Relaxed structures: In(101) on MoN(10−10) (δ-MoN structure)

The metal film is strained to fit the substrate, and the learned potential PET-MAD placed it. DFT then relaxed the substrate's upper half and the film's two nearest planes, with the rest of the film rigid.

The strained film alone (40 In atoms), relaxed in r2SCAN+rVV10:
40
Lattice="-5.7234 0 0 0 -16.8895 0 0 0 30.2526" pbc="T T F"
In -5.154 -15.247 16.808
In -2.271 -13.522 16.832
In -2.283 -10.142 16.819
In -5.135 -8.443 16.84
In -2.29 -6.754 16.834
In -5.151 -5.084 16.843
In -2.284 -3.37 16.829
In -5.152 -1.748 16.806
In -2.296 -0.011 16.835
In -5.141 -11.827 16.887
In -3.143 -15.213 19.5
In -0.273 -13.56 19.504
In -3.132 -11.834 19.499
In -0.282 -10.15 19.499
In -3.137 -8.464 19.493
In -0.28 -6.784 19.496
In -3.136 -5.074 19.507
In -0.285 -3.4 19.488
In -3.146 -1.691 19.498
In -0.275 -0.017 19.481
In -1.104 -15.239 22.09
In -3.965 -13.55 22.09
In -1.104 -11.861 22.09
In -3.965 -10.172 22.09
In -1.104 -8.483 22.09
In -3.965 -6.794 22.09
In -1.104 -5.105 22.09
In -3.965 -3.416 22.09
In -1.104 -1.728 22.09
In -3.965 -0.039 22.09
In -4.827 -15.403 24.79
In -1.965 -13.714 24.79
In -4.827 -12.025 24.79
In -1.965 -10.336 24.79
In -4.827 -8.647 24.79
In -1.965 -6.958 24.79
In -4.827 -5.27 24.79
In -1.965 -3.581 24.79
In -4.827 -1.892 24.79
In -1.965 -0.203 24.79

The substrate's slab alone (48 Mo and 48 N atoms), relaxed in r2SCAN+rVV10:
96
Lattice="-5.7234 0 0 0 -16.8895 0 0 0 30.2526" pbc="T T F"
N -1.424 -12.694 5.5
N -1.424 -7.064 5.5
N -1.424 -1.434 5.5
N -1.422 -15.506 5.604
N -4.287 -12.704 5.59
N -1.422 -9.876 5.604
N -4.287 -7.074 5.59
N -1.422 -4.247 5.604
N -4.287 -1.444 5.59
Mo -2.812 -14.065 6.243
Mo -2.816 -11.312 6.24
Mo -0.028 -11.317 6.238
Mo -2.812 -8.435 6.243
Mo -2.816 -5.682 6.24
Mo -0.028 -5.687 6.238
Mo -2.812 -2.805 6.243
Mo -2.816 -0.052 6.24
Mo -0.028 -0.058 6.238
Mo -0.038 -14.067 6.262
Mo -0.038 -8.437 6.262
Mo -0.038 -2.807 6.262
N -4.288 -15.499 6.772
N -4.288 -9.869 6.772
N -4.288 -4.239 6.772
N -2.849 -12.728 7.829
N -0.004 -12.642 7.83
N -2.849 -7.098 7.829
N -0.004 -7.012 7.83
N -2.849 -1.468 7.829
N -0.004 -1.382 7.83
Mo -4.236 -16.881 8.526
Mo -4.334 -14.107 8.55
Mo -4.236 -11.251 8.526
Mo -4.334 -8.477 8.55
Mo -4.236 -5.621 8.526
Mo -4.334 -2.847 8.55
Mo -1.493 -16.869 8.553
Mo -1.375 -14.097 8.59
Mo -1.493 -11.239 8.553
Mo -1.375 -8.467 8.59
Mo -1.493 -5.609 8.553
Mo -1.375 -2.837 8.59
N 0 -15.614 9.42
N -2.862 -15.436 9.421
N 0 -9.984 9.42
N -2.862 -9.806 9.421
N 0 -4.354 9.42
N -2.862 -4.176 9.421
N -4.285 -12.657 10.232
N -4.285 -7.027 10.232
N -4.285 -1.398 10.232
N -1.431 -12.653 10.268
N -1.431 -7.023 10.268
N -1.431 -1.393 10.268
Mo -5.707 -14.086 11.071
Mo -2.871 -14.057 11.129
Mo -5.713 -11.316 11.134
Mo -5.707 -8.456 11.071
Mo -2.871 -8.428 11.129
Mo -5.713 -5.686 11.134
Mo -5.707 -2.826 11.071
Mo -2.871 -2.798 11.129
Mo -5.713 -0.057 11.134
Mo -2.869 -11.289 11.152
Mo -2.869 -5.659 11.152
Mo -2.869 -0.029 11.152
N -4.3 -15.484 11.844
N -1.423 -15.484 11.837
N -4.3 -9.854 11.844
N -1.423 -9.854 11.837
N -4.3 -4.224 11.844
N -1.423 -4.224 11.837
N -2.861 -12.654 12.909
N -2.861 -7.024 12.909
N -2.861 -1.394 12.909
Mo -4.338 -16.846 13.436
Mo -1.387 -16.842 13.434
Mo -4.332 -14.093 13.42
Mo -1.392 -14.099 13.409
Mo -4.338 -11.216 13.436
Mo -1.387 -11.212 13.434
Mo -4.332 -8.463 13.42
Mo -1.392 -8.469 13.409
Mo -4.338 -5.587 13.436
Mo -1.387 -5.582 13.434
Mo -4.332 -2.833 13.42
Mo -1.392 -2.839 13.409
N -2.859 -15.441 14.081
N -0.002 -12.661 14.062
N -2.859 -9.811 14.081
N -0.002 -7.031 14.062
N -2.859 -4.181 14.081
N -0.002 -1.401 14.062
N -0.002 -15.471 14.173
N -0.002 -9.841 14.173
N -0.002 -4.211 14.173

The strained film alone (40 In atoms), relaxed in r2SCAN+rVV10:
40
Lattice="-5.7234 0 0 0 -16.8895 0 0 0 30.2526" pbc="T T F"
In -2.898 -16.195 16.613
In -0.036 -14.505 16.613
In -2.898 -12.817 16.613
In -0.036 -11.128 16.613
In -2.898 -9.439 16.613
In -0.036 -7.75 16.613
In -2.898 -6.061 16.613
In -0.036 -4.372 16.613
In -2.898 -2.683 16.613
In -0.036 -0.994 16.613
In -0.95 -16.232 19.264
In -3.811 -14.543 19.264
In -0.95 -12.854 19.264
In -3.811 -11.165 19.264
In -0.95 -9.476 19.264
In -3.811 -7.787 19.264
In -0.95 -6.099 19.264
In -3.811 -4.41 19.264
In -0.95 -2.721 19.264
In -3.811 -1.032 19.264
In -4.662 -16.393 21.867
In -1.801 -14.704 21.867
In -4.662 -13.015 21.867
In -1.801 -11.326 21.867
In -4.662 -9.637 21.867
In -1.801 -7.948 21.867
In -4.662 -6.259 21.867
In -1.801 -4.57 21.867
In -4.662 -2.882 21.867
In -1.801 -1.193 21.867
In -2.662 -16.557 24.567
In -5.524 -14.868 24.567
In -2.662 -13.179 24.567
In -5.524 -11.49 24.567
In -2.662 -9.801 24.567
In -5.524 -8.112 24.567
In -2.662 -6.424 24.567
In -5.524 -4.735 24.567
In -2.662 -3.046 24.567
In -5.524 -1.357 24.567
